Relaxed structures from a DFT study of a free-standing (-111) film of 8 cation layers cut from monoclinic (P21/c) Hf0.5Zr0.5O2; Hf and Zr in alternate planes, with 4 × (O replaced by 2 F) on each face per 44 Å² cell

They can include metastable forms, forms that only their symmetry keeps from distorting, and reference structures, such as a clean host or a free molecule. Many lattices were held, and may come from another functional. Learned potentials proposed many of the starting structures, and made any amorphous part.

A film (16 F, 16 Hf, 56 O and 16 Zr atoms), relaxed in r2SCAN+rVV10:
104
Lattice="6.7262 0 0 3.2387 6.5365 0 0 0 40.8" pbc="T T F"
F 5.121 0.855 7.002
F 3.85 4.989 7.095
F 0.882 1.46 7.722
F 8.379 4.244 8.072
F 6.241 5.988 8.06
O 5.605 3.455 8.51
Hf 5.508 1.482 8.716
Zr 3.699 4.266 8.83
O 3.502 2.165 8.908
F 3.201 6.376 9.21
Zr 2.061 0.842 9.251
Hf 7.04 4.424 9.561
O 7.26 2.247 9.983
F 7.595 6.479 9.962
O 5.167 5.367 10.165
O 2.311 4.292 10.489
F 5.072 2.026 11.113
O 2.363 1.142 11.486
O 6.832 4.23 11.738
Zr 7.151 2.058 12.039
O 0.154 0.017 12.105
Hf 5.355 5.65 12.267
Zr 8.844 4.99 12.375
O 4.068 4.082 12.619
Hf 3.787 2.064 12.769
O 7.314 6.426 13.006
O 1.881 2.959 13.26
O 5.754 2.131 13.572
O 5.127 6.111 14.265
O 9.071 5.271 14.655
O 3.59 1.86 14.86
Zr 7.093 6.18 15.158
O 6.887 4.141 15.251
Hf 2.104 3.283 15.443
Zr 5.587 2.594 15.582
O 7.545 1.704 15.736
Hf 3.841 6.207 15.848
O 4.076 4.018 16.165
O 5.359 0.588 16.378
O 5.786 6.271 16.748
O 1.885 3.708 17.419
O 5.839 2.89 17.801
O 3.601 6.006 17.999
Zr 3.856 3.803 18.318
O 3.654 1.757 18.394
Hf 5.599 0.879 18.571
Zr 2.35 0.211 18.735
O 7.552 5.849 18.892
Hf 7.328 3.82 19.011
O 0.839 1.631 19.312
O 5.363 4.733 19.535
O 2.547 3.885 19.902
O 5.375 1.314 20.557
O 2.6 0.497 20.95
O 7.09 3.615 21.152
Zr 7.342 1.41 21.464
O 3.657 5.902 21.556
Hf 5.601 5.024 21.72
Zr 2.351 4.354 21.896
O 4.316 3.457 22.04
Hf 4.091 1.429 22.153
O 7.566 5.777 22.463
O 2.126 2.341 22.684
O 6.032 1.498 23.043
O 5.383 5.441 23.71
O 2.602 4.641 24.112
O 3.855 1.223 24.301
Zr 7.335 5.554 24.62
O 7.146 3.51 24.71
Hf 2.363 2.629 24.884
Zr 5.838 1.97 25.033
O 1.068 1.06 25.169
Hf 4.113 5.568 25.306
O 4.326 3.378 25.63
O 8.855 6.486 25.845
O 6.04 5.665 26.197
O 2.136 3.012 26.873
O 6.08 2.227 27.24
O 3.855 5.352 27.443
Zr 4.091 3.148 27.792
O 3.923 1.113 27.93
Hf 5.842 0.207 27.951
Zr 5.829 6.079 28.25
O 7.802 5.198 28.286
Hf 7.541 3.178 28.456
O 1.016 0.966 28.802
O 5.62 4.067 28.994
O 2.744 3.3 29.357
F 5.612 0.484 30.028
O 6.081 6.41 30.324
O 7.282 2.87 30.561
F 3.892 5.242 30.604
Zr 1.048 0.837 30.955
F 4.68 2.504 31.038
Zr 2.482 3.738 31.328
Hf 5.855 4.269 31.445
O 7.795 5.105 31.728
Hf 4.18 0.587 31.937
O 2.448 1.845 31.979
F 6.3 0.593 32.335
F 5.533 5.989 32.589
F 3.94 4.105 32.682
F 6.379 3.283 32.985
F 4.215 0.797 33.798

A film (16 F, 16 Hf, 56 O and 16 Zr atoms), relaxed in r2SCAN+rVV10:
104
Lattice="6.7262 0 0 3.2387 6.5365 0 0 0 40.7" pbc="T T F"
F 5.144 0.844 6.985
F 3.872 4.966 7.074
F 0.907 1.449 7.707
F 6.263 5.975 8.044
F 8.401 4.23 8.056
O 5.629 3.442 8.494
Hf 5.532 1.469 8.7
Zr 3.723 4.252 8.813
O 3.526 2.152 8.893
Zr 2.085 0.829 9.235
F 3.225 6.362 9.19
Hf 7.063 4.41 9.545
F 7.619 6.465 9.944
O 7.284 2.233 9.967
O 5.191 5.354 10.149
O 2.335 4.278 10.472
F 5.097 2.01 11.097
O 2.388 1.128 11.47
O 6.856 4.216 11.721
Zr 7.175 2.044 12.023
O 0.178 0.003 12.088
Hf 5.379 5.636 12.25
Zr 8.869 4.975 12.358
O 4.093 4.067 12.602
Hf 3.812 2.05 12.753
O 7.339 6.411 12.989
O 1.906 2.944 13.244
O 5.779 2.116 13.556
O 5.153 6.095 14.248
O 9.096 5.256 14.638
O 3.615 1.845 14.844
Zr 7.119 6.164 15.141
O 6.913 4.125 15.234
Hf 2.129 3.268 15.427
Zr 5.613 2.578 15.567
O 0.844 1.689 15.721
Hf 3.867 6.191 15.832
O 4.101 4.002 16.149
O 5.385 0.572 16.362
O 5.812 6.255 16.731
O 1.91 3.694 17.402
O 5.865 2.875 17.784
O 3.627 5.99 17.983
Zr 3.881 3.788 18.302
O 3.68 1.741 18.376
Hf 5.624 0.863 18.555
Zr 2.375 0.197 18.72
O 7.579 5.834 18.88
Hf 7.353 3.804 18.994
O 0.864 1.616 19.295
O 5.39 4.718 19.518
O 2.574 3.865 19.885
O 5.402 1.305 20.541
O 2.626 0.486 20.933
O 7.117 3.598 21.136
Zr 7.367 1.395 21.451
O 3.682 5.886 21.528
Hf 5.627 5.011 21.7
Zr 2.377 4.341 21.877
O 4.344 3.445 22.032
Hf 4.12 1.414 22.137
O 7.59 5.763 22.439
O 2.154 2.327 22.669
O 6.061 1.474 23.035
O 5.406 5.45 23.687
O 2.622 4.638 24.089
O 3.879 1.206 24.284
Zr 7.36 5.544 24.594
O 7.171 3.496 24.663
Hf 2.391 2.617 24.86
Zr 5.858 1.977 25.026
O 1.1 1.054 25.193
Hf 4.135 5.55 25.282
O 4.34 3.372 25.594
O 8.878 6.482 25.824
O 6.067 5.606 26.177
O 2.156 3.056 26.844
O 6.09 2.258 27.237
O 3.87 5.343 27.42
O 3.911 1.104 27.811
Zr 4.078 3.157 27.812
Hf 5.849 0.223 27.906
Zr 5.84 6.101 28.198
O 7.826 5.225 28.32
Hf 7.604 3.193 28.434
O 1.009 0.938 28.746
O 5.632 4.091 29.019
O 2.783 3.23 29.371
F 5.544 0.798 29.952
O 6.036 6.436 30.3
O 7.306 2.858 30.484
F 3.794 5.231 30.699
Zr 0.973 0.799 30.894
Hf 5.865 4.24 31.214
F 7.954 5.354 31.24
O 4.506 2.821 31.536
Zr 2.454 3.642 31.571
Hf 4.14 0.792 31.864
O 2.301 1.706 32.073
F 6.243 0.739 32.297
F 5.51 5.708 32.534
F 7.122 3.657 32.702
F 3.008 4.498 33.165
F 4.175 0.565 33.715
